Relaxed point defects in AgInS2 (Pna21)

Each is one defect in a periodic cell, named by the atoms that it adds and removes. Nearby atoms may have rearranged, and its site needn't be the most stable one. Unless it was free, the lattice is the bulk crystal's, which may come from another functional.

Pt in place of one In atom (Ag12In11PtS24, charge +1, atomic moments summing to 1.6 μB), relaxed in r2SCAN:
48
Lattice="-7.0493 0 6.7441 0 -8.2986 6.7441 7.0493 8.2986 6.7441" pbc="T T T"
S 0.603 1.037 2.607
Ag -0.626 -1.078 3.489
S -3.966 1.009 5.9
S 2.997 1.036 5.854
S -0.579 3.161 5.866
S -0.423 -5.097 5.951
S -0.496 -1.156 6.022
S 2.897 5.216 5.968
Pt 0.558 -3.089 6.729
Ag 0.584 1.047 6.72
In -2.924 -1.072 6.793
Ag 4.166 3.114 6.818
S 0.493 -3.16 9.09
S -6.554 -3.144 9.237
S 4 -1.016 9.231
S -2.92 -5.21 9.329
S -2.978 -1.014 9.277
S 0.59 1.065 9.312
S -2.945 3.11 9.29
S 0.5 5.156 9.257
S 4.051 7.292 9.254
S 4.148 3.091 9.368
In -4.072 -7.267 10.143
In -0.554 -5.192 10.099
Ag -4.166 -3.138 10.143
In 2.949 1.047 10.11
In -4.077 1.053 10.105
In -0.587 3.105 10.121
Ag 2.816 -3.124 10.176
Ag -0.542 -1.106 10.16
In 6.502 3.095 10.168
Ag 2.886 5.186 10.18
S 3.031 1.01 12.609
S -0.504 3.138 12.607
S -4.327 -3.029 12.673
S -0.64 -1.077 12.707
S 2.944 5.204 12.729
S -0.595 7.249 12.713
Ag -2.971 -5.01 13.441
Ag -6.391 -7.24 13.51
In 0.55 -3.107 13.53
In -3.007 -1.021 13.495
In 4.095 -1.045 13.508
Ag 0.631 1.014 13.527
Ag 4.219 3.085 13.495
In 0.566 5.191 13.497
S 0.62 1.061 16.101
Ag -0.656 -1.041 16.901

Pt in place of one In atom (Ag12In11PtS24, charge +3), loosely relaxed in r2SCAN:
48
Lattice="-7.0493 0 6.7441 0 -8.2986 6.7441 7.0493 8.2986 6.7441" pbc="T T T"
S 0.576 1 2.663
Ag -0.715 -1.177 3.28
S -0.617 -0.968 5.765
S -4.032 1.01 5.823
S 3.076 1.009 5.863
S 2.925 5.196 5.931
S -0.486 3.076 6.069
Pt 0.92 -2.565 6.248
Ag 0.685 0.913 6.745
Ag 4.219 3.118 6.746
In -2.952 -1.023 6.752
S 0.032 -3.892 7.649
S -6.569 -3.188 9.02
S 3.989 7.311 9.149
S 3.908 -1.056 9.192
S -3.044 -1.048 9.219
S 0.552 1.004 9.313
S -2.99 3.081 9.32
S 3.993 3.134 9.298
S 0.448 5.114 9.288
S -2.957 -5.196 9.447
S 0.389 -3.249 9.52
In -4.147 -7.281 10.072
In -4.086 1.016 10.134
In 2.914 1.029 10.065
In -0.624 3.035 10.097
Ag 2.819 5.281 10.092
Ag -4.327 -3.086 10.16
Ag 2.868 -3.146 10.161
Ag -0.714 -0.997 10.225
In -0.693 -5.449 10.398
S 3.184 1.057 12.53
S -3.975 -3.089 12.607
S -0.432 3.125 12.605
S 3.04 5.229 12.608
S -0.602 7.285 12.585
S -0.51 -1.085 12.719
In 0.641 5.271 13.266
In 4.096 -1.049 13.426
Ag 0.827 0.989 13.41
Ag -2.908 -5.237 13.511
In -2.86 -1.007 13.484
In 0.616 -3.122 13.575
Ag -6.205 -7.639 13.721
Ag 3.767 3.148 13.743
In -0.66 2.964 15.862
S 0.555 0.893 15.993
Ag -0.802 -1.132 16.82

Pt in place of one In atom (Ag12In11PtS24, charge -1), loosely relaxed in r2SCAN:
48
Lattice="-7.0493 0 6.7441 0 -8.2986 6.7441 7.0493 8.2986 6.7441" pbc="T T T"
S 0.621 1.025 2.634
Ag -0.681 -1.133 3.206
S -0.726 -1.159 5.737
S 3.051 0.992 5.877
S -4.053 1.054 5.873
S -0.44 3.009 5.985
S 2.956 5.211 5.958
S -0.385 -4.799 6.073
In -2.992 -1.045 6.706
Ag 0.6 0.715 6.751
Ag 4.185 3.082 6.805
Pt -0.052 -2.803 7.181
S -6.414 -3.132 9.191
S -2.988 -0.998 9.205
S 4.117 -0.98 9.183
S 0.499 5.153 9.202
S 3.937 7.323 9.199
S -2.902 -5.205 9.346
S 0.687 -3.426 9.261
S 0.668 1.014 9.329
S -2.855 3.026 9.257
S 4.207 3.116 9.368
Ag -0.496 -1.315 9.777
In -4.116 -7.211 10.141
Ag 3.085 -3.132 10.148
In -4.053 1.038 10.137
In 3.044 1.04 10.085
In -0.528 3.061 10.078
In -0.59 -5.278 10.248
Ag 2.879 5.163 10.158
In 6.534 3.284 10.312
Ag -4.061 -3.083 10.364
S -0.528 -1.101 12.546
S 3.016 1.042 12.586
S -0.484 3.148 12.568
S 2.895 5.19 12.699
S -0.588 7.321 12.747
S -4.279 -3 12.831
Ag -2.912 -4.986 13.342
In -2.899 -1.131 13.391
In 0.569 -3.13 13.454
In 4.075 -1.008 13.464
Ag 4.273 3.075 13.495
In 0.549 5.213 13.467
Ag -6.436 -7.074 13.576
Ag 0.581 1 13.562
S 0.564 1.185 16.157
Ag -0.573 -1.012 16.925

Pt in place of one In atom (Ag12In11PtS24, charge -3), loosely relaxed in r2SCAN:
48
Lattice="-7.0493 0 6.7441 0 -8.2986 6.7441 7.0493 8.2986 6.7441" pbc="T T T"
S 0.567 1.117 2.58
Ag -0.638 -0.994 3.443
S -0.323 -4.804 5.795
S -4.114 0.749 5.871
S 3.081 1.099 5.863
S -0.427 3.105 5.886
S -0.495 -1.013 5.952
S 2.784 5.284 5.959
Pt 1.214 -2.578 6.251
Ag 0.483 -6.974 6.755
Ag -2.55 -5.332 6.785
In -2.786 -1.18 6.797
Ag 4.106 3.247 6.772
Ag 0.67 1.027 6.922
Ag -2.728 2.597 6.944
S 0.431 -3.161 8.748
S -6.608 -3.127 9.17
S 3.981 -1.021 9.237
S 3.994 7.255 9.215
S -2.921 -5.268 9.314
S -3.039 -1.031 9.289
S 4.121 3.059 9.336
S 0.476 5.128 9.258
S -2.972 3.109 9.42
S 0.548 1 9.466
In -0.5 -4.981 10.097
In -4.147 1.013 10.138
In 2.944 1.016 10.124
In -0.616 3.078 10.15
In -4.068 -7.265 10.152
Ag 2.467 -2.96 10.166
In 6.5 3.099 10.18
Ag 2.872 5.15 10.224
Ag -4.285 -3.114 10.285
Ag -0.526 -1.465 10.302
S 3.004 1.041 12.624
S -0.52 3.188 12.633
S -3.772 -3.606 12.676
S -0.621 7.308 12.718
S -0.872 -1.049 12.781
S 2.958 5.104 12.762
Ag 0.541 0.935 13.45
In 0.365 -3.03 13.492
In -3.581 -1.244 13.476
In 4.053 -1.034 13.479
In 0.594 5.247 13.464
S 0.618 1.06 16.053
Ag -0.67 -1.027 16.884

Pt in place of one In atom (Ag12In11PtS24, charge -2, atomic moments summing to 0.8 μB), loosely relaxed in r2SCAN:
48
Lattice="-7.0493 0 6.7441 0 -8.2986 6.7441 7.0493 8.2986 6.7441" pbc="T T T"
S 0.575 1.082 2.541
Ag -0.632 -0.997 3.546
S -0.386 3.189 5.697
S -0.363 -4.894 5.847
S 3.01 1.025 5.844
S -4.043 0.803 5.871
S 2.834 5.253 5.991
S -0.514 -1.092 6.056
Pt 1.199 -2.676 6.499
In -2.85 -1.201 6.8
Ag 0.559 1.083 6.793
Ag 4.096 3.13 6.787
Ag -2.567 2.61 6.894
S 0.495 -3.028 8.865
S -6.66 -3.138 9.195
S 0.486 5.128 9.218
S 4.033 7.283 9.228
S -2.942 -5.185 9.322
S -3.108 -1.079 9.293
S 4.018 -1.004 9.251
S 4.12 3.059 9.344
S 0.561 1.042 9.37
S -2.951 3.086 9.357
In -0.498 -5.036 9.912
In -4.039 -7.241 10.143
In -4.13 1.018 10.111
In 2.933 1.025 10.125
In -0.602 3.09 10.135
Ag 2.579 -2.928 10.239
Ag -0.63 -1.21 10.233
In 6.481 3.069 10.219
Ag 2.881 5.176 10.194
Ag -4.448 -3.081 10.412
S 2.974 1.011 12.622
S -0.541 3.164 12.616
S -3.805 -3.6 12.732
S 2.926 5.1 12.736
S -0.61 7.269 12.702
S -0.871 -1.048 12.762
Ag -6.524 -7.073 13.439
In 0.413 -3.008 13.461
In -3.492 -1.246 13.518
In 4.077 -1.032 13.487
Ag 0.526 0.949 13.474
Ag 4.421 2.959 13.527
In 0.574 5.21 13.481
S 0.644 1.073 16.062
Ag -0.614 -1.03 16.874

Pt in place of one In atom (Ag12In11PtS24, atomic moments summing to 2.4 μB), relaxed in r2SCAN:
48
Lattice="-7.0493 0 6.7441 0 -8.2986 6.7441 7.0493 8.2986 6.7441" pbc="T T T"
S 0.604 1.057 2.598
Ag -0.64 -1.044 3.464
S -0.512 3.145 5.846
S -0.43 -5.052 5.922
S -4.003 1.013 5.881
S 3.006 0.995 5.864
S -0.592 -1.136 5.999
S 2.911 5.214 5.97
Pt 0.576 -3.049 6.721
Ag 0.58 0.997 6.734
In -2.955 -1.054 6.772
Ag 4.152 3.092 6.808
S 0.504 -3.133 9.099
S -6.557 -3.131 9.242
S 4.018 -1.019 9.231
S 0.501 5.151 9.248
S 4.022 7.292 9.242
S -2.914 -5.208 9.323
S -3.013 -1.009 9.261
S 0.598 1.059 9.325
S -2.926 3.097 9.321
S 4.143 3.086 9.36
In -4.073 -7.25 10.137
In -0.538 -5.158 10.082
In -4.085 1.048 10.119
In 2.96 1.036 10.104
In -0.572 3.097 10.125
Ag -4.159 -3.128 10.179
Ag 2.811 -3.124 10.175
Ag -0.585 -1.104 10.166
In 6.5 3.116 10.178
Ag 2.887 5.177 10.19
S 3.029 1.011 12.599
S -0.508 3.145 12.611
S -4.239 -3.096 12.721
S -0.618 -1.071 12.714
S 2.915 5.203 12.736
S -0.602 7.257 12.719
Ag -6.428 -7.205 13.508
Ag -2.904 -5.096 13.476
In 0.555 -3.111 13.514
In -2.997 -1.077 13.485
In 4.087 -1.039 13.501
Ag 0.634 1.03 13.534
Ag 4.228 3.086 13.491
In 0.553 5.198 13.509
S 0.614 1.076 16.1
Ag -0.642 -1.039 16.904

Pt in place of one In atom (Ag12In11PtS24, charge +2, atomic moments summing to 0.8 μB), relaxed in r2SCAN:
48
Lattice="-7.0493 0 6.7441 0 -8.2986 6.7441 7.0493 8.2986 6.7441" pbc="T T T"
S 0.616 1.038 2.591
Ag -0.63 -1.066 3.408
S -0.495 -1.153 5.948
S -3.98 1.023 5.904
S 3.002 1.043 5.851
S -0.592 3.139 5.884
S 2.895 5.204 5.957
S -0.413 -5.029 6.055
Pt 0.542 -3.033 6.745
Ag 0.602 1.033 6.713
In -2.94 -1.06 6.788
Ag 4.161 3.116 6.844
S 0.502 -3.21 9.072
S -6.532 -3.136 9.243
S 4 -1.027 9.231
S -2.93 -5.209 9.33
S -2.952 -1.014 9.273
S 0.597 1.049 9.302
S -2.938 3.11 9.275
S 0.505 5.146 9.269
S 4.032 7.284 9.258
S 4.163 3.093 9.396
In -4.085 -7.27 10.142
In -0.578 -5.232 10.121
Ag -4.148 -3.126 10.146
Ag -0.521 -1.126 10.147
In 2.955 1.042 10.114
In -4.065 1.055 10.095
In -0.586 3.093 10.126
Ag 2.818 -3.137 10.169
In 6.515 3.128 10.203
Ag 2.883 5.176 10.184
S 3.026 1.009 12.625
S -0.518 3.131 12.619
S -4.348 -3.01 12.667
S -0.623 -1.091 12.696
S 2.948 5.203 12.732
S -0.596 7.257 12.705
Ag -2.992 -4.985 13.426
Ag -6.409 -7.243 13.488
In 0.555 -3.124 13.546
In 4.093 -1.056 13.511
In -2.984 -0.998 13.499
Ag 0.623 1.01 13.53
Ag 4.205 3.074 13.481
In 0.564 5.19 13.493
S 0.599 1.08 16.125
Ag -0.652 -1.046 16.885
